Relaxed structures from a DFT study of interstitial H near the interface of nitrided SiO2 on the polar faces of 4H-SiC

They can include metastable forms and reference structures, such as a clean host or a free molecule. Learned potentials proposed many of the starting structures, and made any amorphous part.

A periodic cell (C166H7N26O124Si244, charge +1), relaxed in HSE06:
567
Lattice="10.6704 11.089 0 -11.524 11.089 0 -0.4669 -0.38 26.8402" pbc="T T T"
C -3.535 11.787 0.559
C 7.561 11.781 0.56
C 3.255 7.299 0.707
C -9.493 13.145 0.732
C 1.605 13.148 0.728
C 2.865 18.379 0.703
C -0.223 19.029 0.691
C -0.968 2.933 0.817
C -4.757 6.517 0.77
C 0.225 7.951 0.767
C -1.394 14.027 0.818
C -5.186 17.596 0.771
C 1.206 5.05 0.879
N -2.718 8.784 0.908
N 8.372 8.781 0.911
N -5.69 9.563 0.893
N 5.402 9.563 0.886
N -0.552 10.967 0.917
N 10.544 10.965 0.919
N -6.518 12.463 0.948
N 4.58 12.463 0.948
C 0.788 16.146 0.882
N -1.844 5.823 1.018
N -8.647 10.245 0.963
N 2.449 10.244 0.97
N -4.43 14.693 0.997
N 6.67 14.694 0.991
N -7.332 15.371 0.995
N 3.769 15.371 0.996
N -2.279 16.909 1.032
Si -6.071 7.853 1.31
Si 5.029 7.854 1.28
Si -1.066 9.306 1.322
Si -3.998 10.009 1.277
Si 7.105 10.001 1.278
Si -1.799 12.227 1.328
Si 9.302 12.211 1.331
Si 1.565 19.634 1.347
Si -1.477 20.37 1.315
Si 0.764 3.317 1.45
Si 2.944 5.502 1.44
Si -3.054 7.075 1.43
Si 2.014 8.575 1.414
Si -6.959 10.754 1.387
Si 4.146 10.761 1.391
Si -9.946 11.405 1.382
Si 1.149 11.419 1.384
Si -4.843 12.988 1.373
Si 6.256 12.987 1.371
Si -7.763 13.67 1.389
Si 3.334 13.678 1.386
Si 0.338 14.421 1.444
Si 2.519 16.605 1.443
Si -3.476 18.162 1.429
Si -2.327 4.128 1.453
Si -0.171 6.225 1.508
Si -2.749 15.223 1.455
Si -5.681 15.86 1.465
Si 5.415 15.864 1.457
Si -0.589 17.336 1.485
C -6.104 7.771 3.217
C 4.985 7.768 3.197
C -0.967 9.233 3.222
C -3.968 10.026 3.2
C 7.126 10.026 3.2
C -1.84 12.22 3.227
C 9.255 12.219 3.228
C 1.564 19.582 3.241
C -1.399 20.324 3.223
C 0.745 3.329 3.308
C -2.265 4.086 3.313
C 2.878 5.565 3.301
C -0.12 6.284 3.34
C -3.117 7.054 3.296
C 1.992 8.499 3.271
C -6.956 10.73 3.268
C 4.142 10.732 3.269
C -9.946 11.464 3.265
C 1.151 11.467 3.266
C -4.814 12.941 3.259
C 6.284 12.943 3.256
C -7.812 13.677 3.276
C 3.286 13.679 3.275
C 0.319 14.421 3.307
C -2.694 15.174 3.317
C -5.67 15.913 3.322
C 5.43 15.916 3.317
C 2.456 16.652 3.308
C -0.548 17.374 3.333
C -3.547 18.143 3.297
Si 0.299 1.598 3.901
Si 2.453 3.825 3.927
Si -0.552 4.553 3.942
Si -3.543 5.326 3.938
Si 4.582 6.06 3.917
Si 1.591 6.781 3.933
Si -1.412 7.537 3.925
Si -4.401 8.297 3.877
Si 6.696 8.295 3.87
Si -7.39 9.003 3.879
Si 3.718 9.007 3.888
Si 0.718 9.745 3.899
Si -2.262 10.487 3.86
Si 8.837 10.482 3.86
Si -5.249 11.226 3.894
Si 5.851 11.229 3.895
Si -8.238 11.954 3.908
Si 2.86 11.96 3.91
Si -0.129 12.695 3.9
Si -3.118 13.439 3.905
Si 7.979 13.438 3.904
Si -6.097 14.173 3.916
Si 5 14.177 3.913
Si 2.026 14.918 3.927
Si -0.977 15.649 3.937
Si -3.968 16.414 3.938
Si 4.155 17.151 3.921
Si 1.163 17.874 3.921
Si -1.835 18.625 3.92
Si 0.294 20.823 3.887
C 0.299 1.605 5.786
C 2.447 3.834 5.804
C -0.549 4.567 5.813
C -3.541 5.323 5.812
C 4.578 6.063 5.799
C 1.587 6.788 5.811
C -1.41 7.536 5.803
C -4.403 8.281 5.779
C 6.69 8.28 5.775
C -7.388 9.002 5.782
C 3.712 9.002 5.785
C 0.725 9.736 5.786
C -2.261 10.477 5.761
C 8.834 10.477 5.761
C -5.249 11.224 5.79
C 5.848 11.226 5.79
C -8.235 11.96 5.796
C 2.862 11.961 5.797
C -0.128 12.695 5.787
C -3.113 13.437 5.793
C 7.984 13.438 5.792
C -6.093 14.18 5.798
C 5.005 14.181 5.797
C 2.02 14.922 5.806
C -0.976 15.656 5.811
C -3.969 16.412 5.813
C 4.153 17.151 5.802
C 1.16 17.878 5.807
C -1.838 18.625 5.801
C 0.299 20.823 5.78
Si 0.736 3.332 6.416
Si -2.266 4.082 6.415
Si 2.877 5.56 6.425
Si -0.13 6.302 6.42
Si -3.121 7.049 6.427
Si -6.105 7.783 6.425
Si 4.994 7.781 6.427
Si 2.007 8.512 6.432
Si -0.982 9.257 6.422
Si -3.97 9.997 6.413
Si 7.127 9.996 6.412
Si -6.957 10.726 6.42
Si 4.141 10.729 6.422
Si -9.943 11.456 6.405
Si 1.154 11.46 6.408
Si -1.835 12.197 6.401
Si 9.262 12.196 6.4
Si -4.818 12.946 6.424
Si 6.279 12.948 6.424
Si -7.797 13.686 6.418
Si 3.301 13.689 6.419
Si 0.309 14.424 6.416
Si -2.691 15.171 6.413
Si -5.673 15.91 6.428
Si 5.424 15.911 6.429
Si 2.448 16.651 6.422
Si -0.556 17.392 6.417
Si -3.547 18.137 6.424
Si 1.58 19.6 6.429
Si -1.407 20.345 6.418
C -1.408 1.102 8.275
C 0.736 3.336 8.293
C -2.271 4.088 8.282
C -5.25 4.821 8.314
C 2.878 5.561 8.298
C -0.134 6.309 8.291
C -3.117 7.045 8.315
C -6.105 7.777 8.313
C 4.992 7.776 8.313
C -9.092 8.51 8.324
C 2.005 8.511 8.325
C -0.979 9.26 8.31
C -3.971 9.994 8.304
C 7.126 9.993 8.302
C -6.958 10.726 8.313
C 4.139 10.726 8.314
C -9.94 11.452 8.281
C 1.157 11.453 8.283
C -1.835 12.192 8.276
C -4.818 12.95 8.309
C 6.279 12.951 8.309
C -7.791 13.692 8.293
C 3.307 13.692 8.293
C 0.309 14.425 8.294
C -2.698 15.177 8.282
C -5.677 15.91 8.313
C 2.451 16.651 8.297
C -0.561 17.398 8.29
C -3.544 18.134 8.313
C -1.406 20.349 8.308
Si -1.005 2.836 8.867
Si -3.967 3.592 8.938
Si 1.164 5.095 8.892
Si -1.83 5.804 8.935
Si -4.826 6.546 8.947
Si -2.686 8.772 8.943
Si -5.678 9.494 8.949
Si 5.42 9.494 8.949
Si -11.641 10.983 8.936
Si -0.543 10.984 8.938
Si -3.538 11.718 8.936
Si 7.559 11.717 8.935
Si -6.527 12.454 8.941
Si 4.57 12.455 8.942
Si -9.489 13.165 8.889
Si 1.609 13.167 8.889
Si -1.432 13.926 8.867
Si -4.393 14.681 8.938
Si 0.737 16.185 8.892
Si -2.256 16.893 8.934
Si -5.252 17.634 8.947
Si -3.112 19.861 8.941
Si -7.81 7.279 8.959
Si 3.288 7.278 8.96
Si 0.291 8.021 8.955
Si -8.668 10.234 8.957
Si 2.43 10.236 8.958
Si -7.38 15.415 8.951
Si 3.717 15.416 8.951
Si -0.135 19.11 8.954
C -1.012 2.835 10.712
C 1.166 5.109 10.749
C -9.478 13.156 10.746
C 1.62 13.156 10.747
C -1.439 13.924 10.713
C 0.74 16.198 10.75
C -3.959 3.598 10.829
C -1.825 5.801 10.833
C -4.822 6.545 10.839
C -2.683 8.78 10.832
C -5.684 9.484 10.846
C 5.413 9.484 10.845
C -11.633 10.993 10.838
C -0.535 10.993 10.839
C -3.536 11.723 10.83
C 7.561 11.723 10.829
C -6.532 12.455 10.832
C 4.566 12.456 10.833
C -4.386 14.687 10.829
C -2.252 16.89 10.832
C -5.249 17.634 10.839
C -3.11 19.869 10.831
C -7.818 7.27 10.863
C 3.279 7.27 10.862
C 0.278 8.018 10.859
C -8.674 10.229 10.865
C 2.423 10.23 10.865
C -7.377 15.418 10.856
C 3.72 15.418 10.857
C -0.148 19.107 10.859
Si 0.732 3.334 11.14
Si 0.306 14.424 11.141
Si -1.388 1.144 11.434
Si -2.231 4.064 11.436
Si -3.107 7.048 11.434
Si -1.815 12.234 11.435
Si -4.825 12.963 11.439
Si 6.273 12.963 11.439
Si -2.658 15.153 11.436
Si -3.534 18.138 11.434
Si -5.232 4.823 11.478
Si 2.844 5.541 11.49
Si -0.121 6.276 11.488
Si -6.112 7.752 11.493
Si 4.986 7.752 11.493
Si -9.114 8.495 11.486
Si 1.984 8.496 11.485
Si -0.981 9.282 11.475
Si -3.979 10.001 11.453
Si 7.119 10.001 11.453
Si -6.958 10.727 11.461
Si 4.14 10.727 11.46
Si -9.935 11.484 11.502
Si 1.163 11.485 11.503
Si -7.82 13.69 11.461
Si 3.278 13.69 11.462
Si -5.659 15.911 11.478
Si 2.418 16.63 11.492
Si -0.548 17.366 11.488
Si -1.407 20.371 11.474
C 0.734 3.33 12.863
C 0.307 14.419 12.864
C -1.37 1.173 13.33
C -3.099 7.06 13.296
C -3.99 10.012 13.337
C 7.108 10.012 13.336
C -6.962 10.714 13.349
C 4.136 10.714 13.349
C -1.797 12.262 13.331
C -4.842 12.976 13.306
C 6.256 12.976 13.306
C -3.525 18.15 13.296
C -2.194 4.052 13.352
C -5.191 4.833 13.391
C 2.823 5.503 13.424
C -0.129 6.253 13.438
C -6.13 7.723 13.413
C 4.967 7.722 13.412
C -9.131 8.485 13.369
C 1.966 8.487 13.367
C -0.988 9.315 13.382
C -7.837 13.703 13.367
C 3.261 13.704 13.368
C -2.621 15.14 13.351
C -5.618 15.922 13.391
C 2.398 16.592 13.429
C -0.555 17.342 13.44
C -1.413 20.404 13.381
C -9.933 11.508 13.487
C 1.164 11.508 13.488
Si 0.357 1.842 13.886
Si -2.691 2.36 13.919
Si 2.209 3.737 13.879
Si -0.373 4.383 13.89
Si -3.432 5.333 13.918
Si -7.416 8.984 13.925
Si 3.683 8.985 13.923
Si -2.297 10.558 13.94
Si 8.801 10.557 13.94
Si -5.271 11.253 13.941
Si 5.827 11.254 13.941
Si -0.07 12.931 13.887
Si -3.118 13.449 13.919
Si 1.783 14.826 13.881
Si -0.801 15.472 13.891
Si -3.858 16.423 13.918
Si -1.421 7.584 13.951
Si -4.399 8.266 13.964
Si 6.699 8.266 13.964
Si -8.191 11.98 14.002
Si 2.907 11.981 14.001
Si -6.104 14.219 13.987
Si 4.995 14.22 13.987
Si -1.846 18.674 13.951
Si -6.544 5.963 14.055
Si 4.551 5.962 14.052
Si 1.566 6.736 14.075
Si -10.381 9.746 14.063
Si 0.715 9.746 14.061
Si 1.139 17.823 14.081
C 0.734 3.3 15.175
C 0.306 14.389 15.176
H -4.383 8.262 15.444
H 6.713 8.262 15.444
O -3.138 5.457 15.531
O -7.614 8.944 15.546
O 3.483 8.947 15.545
O -3.56 16.547 15.529
O -2.708 2.195 15.558
O -2.552 10.744 15.573
O 8.548 10.744 15.573
O -7.885 12.064 15.624
O 3.215 12.065 15.623
O -3.137 13.284 15.557
O 4.547 5.675 15.691
N -1.592 7.777 15.664
N -5.227 11.507 15.683
N 5.873 11.508 15.684
N -6.153 14.197 15.748
N 4.95 14.2 15.749
O 4.136 16.77 15.696
N -2.016 18.871 15.663
N 0.731 9.431 15.806
N 0.307 20.521 15.807
N 1.634 6.805 15.854
N 1.205 17.891 15.86
Si 7.495 11.85 16.183
Si -3.606 11.85 16.182
H 0.718 3.271 16.263
Si -8.97 8.445 16.282
Si 2.126 8.449 16.277
Si -6.47 12.561 16.287
Si 4.63 12.562 16.285
H 0.289 14.361 16.264
Si -2.102 6.319 16.423
Si -2.528 17.414 16.422
O -0.729 5.446 16.684
Si -0.62 8.777 16.687
Si -6.51 15.588 16.73
Si 4.597 15.591 16.734
O -1.158 16.54 16.693
Si -1.045 19.87 16.69
Si 0.613 6.265 17.161
Si 0.184 17.355 17.175
O -4.962 5.176 17.721
O 0.028 7.685 17.715
O -5.397 16.271 17.702
O -3.292 17.86 17.744
O -0.398 18.78 17.717
O -2.853 6.753 17.757
O -8.52 8.451 17.811
O 2.574 8.458 17.807
O -1.324 9.694 17.818
O -3.613 11.964 17.761
O 7.491 11.964 17.762
O -7.593 15.025 17.843
O 3.507 15.03 17.838
O -1.742 20.792 17.822
O -6.621 12.611 17.904
O 4.476 12.612 17.901
Si -4.202 6.346 18.529
Si -4.639 17.439 18.513
O 1.162 5.665 18.59
O 0.726 16.755 18.606
O -5.111 7.675 18.699
O 5.973 7.679 18.686
Si 3.575 13.683 18.747
O 0.291 0.66 18.828
O -0.137 11.746 18.805
Si -7.522 13.679 18.754
O -9.004 13.084 18.971
O 2.09 13.091 18.958
Si -1.081 10.483 19.199
Si -1.503 21.568 19.212
Si -8.628 8.862 19.35
Si 2.472 8.874 19.345
O -5.059 10.339 19.316
O 6.038 10.343 19.314
Si -3.898 11.474 19.26
Si 7.204 11.475 19.262
O -9.016 10.43 19.397
O 2.08 10.439 19.398
Si -9.797 11.836 19.574
Si 1.294 11.846 19.559
Si -5.556 8.839 19.732
Si 5.542 8.843 19.724
O 8.582 10.844 19.776
O -2.515 10.851 19.769
O -3.638 5.825 19.95
O -4.079 16.899 19.922
Si 0.696 6.391 19.999
O -7.144 8.771 19.968
O 3.952 8.78 19.967
Si 0.257 17.475 20.022
O -0.934 6.212 20.14
O 1.438 7.849 20.078
O -4.107 12.817 20.132
O 7 12.82 20.132
O -1.379 17.312 20.129
O 1.008 18.932 20.083
O -6.903 13.882 20.228
O 4.197 13.88 20.218
O -0.378 9.831 20.548
O -0.801 20.916 20.561
Si -2.716 16.604 20.741
Si -2.274 5.515 20.759
O -2.587 14.977 20.842
O -2.16 3.889 20.871
O -4.886 8.463 21.148
O 6.214 8.459 21.136
O -10.111 11.97 21.172
O 0.965 11.988 21.154
Si -3.174 2.704 21.335
Si -3.593 13.797 21.323
O 1.233 5.67 21.363
O 0.765 16.762 21.393
Si -6.374 13.699 21.737
Si 4.71 13.702 21.733
Si -10.888 10.69 21.826
Si 0.197 10.704 21.808
O -4.961 14.475 21.885
O 6.126 14.478 21.886
O -2.487 6.113 22.247
O -3.492 10.43 22.152
O 7.604 10.419 22.161
O -6.067 12.164 22.168
O 5.041 12.168 22.159
O -2.973 17.195 22.216
O -2.456 1.834 22.502
Si -4.489 9.221 22.496
Si 6.608 9.205 22.492
O -2.87 12.932 22.49
O -0.572 0.057 22.773
O -9.837 9.928 22.8
O 1.26 9.947 22.776
O -1.002 11.14 22.773
O -7.486 14.212 22.78
O 3.576 14.199 22.756
Si 1.366 5.766 22.95
Si -2.556 11.427 22.997
Si 8.543 11.416 23
Si 0.868 16.872 22.995
O -5.765 9.82 23.272
O 5.315 9.807 23.251
O 2.397 6.915 23.435
O -3.743 8.171 23.431
O 7.33 8.151 23.435
O 1.874 4.359 23.506
Si -3.346 6.631 23.489
Si -6.233 11.334 23.546
Si 4.87 11.329 23.528
O 1.434 15.468 23.527
Si -3.799 17.691 23.486
O 1.905 18.017 23.459
O -4.643 5.704 23.718
O -0.01 6.106 23.749
O -5.15 16.811 23.687
O -0.52 17.191 23.75
O 3.306 11.338 23.848
O -7.795 11.317 23.87
Si 3.211 3.648 24.043
Si 2.775 14.754 24.031
Si 2.038 10.405 24.122
Si -9.053 10.363 24.154
O -2.91 11.108 24.562
O 8.196 11.093 24.568
O -6.505 7.308 24.661
O 4.172 4.702 24.811
Si -5.789 5.866 24.839
O -2.389 6.621 24.804
O 4.581 7.306 24.834
Si -8.098 7.528 24.79
Si 3.01 7.567 24.766
O 5.716 11.936 24.789
O -5.384 11.963 24.795
O 3.801 15.763 24.773
O -2.888 17.618 24.797
Si 5.305 5.845 24.872
O -8.514 9.064 24.922
O 2.573 9.087 24.874
Si -0.978 5.96 25.007
O -10 11.224 25.134
O 1.096 11.243 25.12
O -8.878 13.634 25.077
O 2.224 13.643 25.074
Si -1.401 17.136 25.104
O -0.04 2.163 25.23
O -0.473 13.262 25.232
O -2.826 2.341 25.366
O -1.147 4.437 25.442
O -3.246 13.451 25.367
Si 7.174 11.927 25.522
Si -3.921 11.955 25.521
O -1.552 15.561 25.491
Si 1.437 1.647 25.697
Si 1.006 12.76 25.69
Si -1.367 2.864 25.843
Si -1.788 14.002 25.842
H 0.877 6.96 26.018
O 2.359 6.831 26.118
O -0.141 7.09 26.115
O 2.134 17.811 26.136
O -0.728 18.226 26.138
O -4.978 5.894 26.229
O -5.387 16.916 26.243
H 0.767 4.634 26.629
H 0.359 15.772 26.633
